Relaxed structures: P4/nmm NdSF(001) on Fd-3m Ge(100)

1 cell of NdSF(001) on 1 of Ge(100), with [010] along [011]; the film is strained by +1.8% and +1.8% in the plane and −1.8% along its normal. The learned potential PET-MAD placed the film on the substrate, for up to three pairs of terminations. DFT then relaxed up to 6 Å on each side of the interface, with the rest of the substrate held and the rest of the film rigid, and the same atoms of each slab alone.

The interface (6 F, 16 Ge, 2 H, 6 Nd and 6 S atoms), relaxed in r2SCAN+rVV10:
36
Lattice="4.0008 0 0 0 4.0008 0 0 0 56" pbc="T T F"
H 1.194 2.016 6.555
H 2.812 2.007 6.56
Ge 0.005 2.009 7.5
Ge 0.003 0.008 8.877
Ge 2.004 0.005 10.286
Ge 2.001 2.005 11.707
Ge 0 2 13.124
Ge 0 0 14.538
Ge 2 0 15.953
Ge 2 2 17.367
Ge 0 2 18.782
Ge 0 0 20.196
Ge 2 0 21.611
Ge 2 2 23.025
Ge 0.002 1.964 24.451
Ge 3.963 3.959 25.88
Ge 1.957 3.946 27.336
Ge 2.647 1.94 28.668
S 1.4 2.744 30.68
Nd 3.407 0.809 31.523
F 1.427 0.727 33.063
F 3.435 2.738 33.082
Nd 1.428 2.733 34.624
S 3.428 0.731 35.442
S 1.428 2.731 37.499
Nd 3.428 0.731 38.313
F 1.427 0.73 39.855
F 3.428 2.732 39.858
Nd 1.428 2.731 41.399
S 3.428 0.731 42.214
S 1.428 2.731 44.271
Nd 3.427 0.729 45.128
F 1.43 0.727 46.742
F 3.433 2.73 46.744
Nd 1.429 2.729 48.379
S 3.429 0.734 49.291

The strained slab of P4/nmm NdSF(001) alone (6 F, 6 Nd and 6 S atoms), relaxed in r2SCAN+rVV10:
18
Lattice="4.0008 0 0 0 4.0008 0 0 0 32" pbc="T T F"
S 1.433 2.659 6.766
Nd 3.434 0.658 7.673
F 1.433 0.657 9.223
F 3.433 2.658 9.224
Nd 1.433 2.657 10.763
S 3.433 0.657 11.586
S 1.433 2.657 13.643
Nd 3.433 0.657 14.457
F 1.432 0.656 15.999
F 3.433 2.657 16.002
Nd 1.433 2.657 17.543
S 3.433 0.657 18.358
S 1.433 2.657 20.415
Nd 3.432 0.654 21.272
F 1.435 0.652 22.886
F 3.438 2.656 22.887
Nd 1.434 2.655 24.523
S 3.434 0.66 25.435
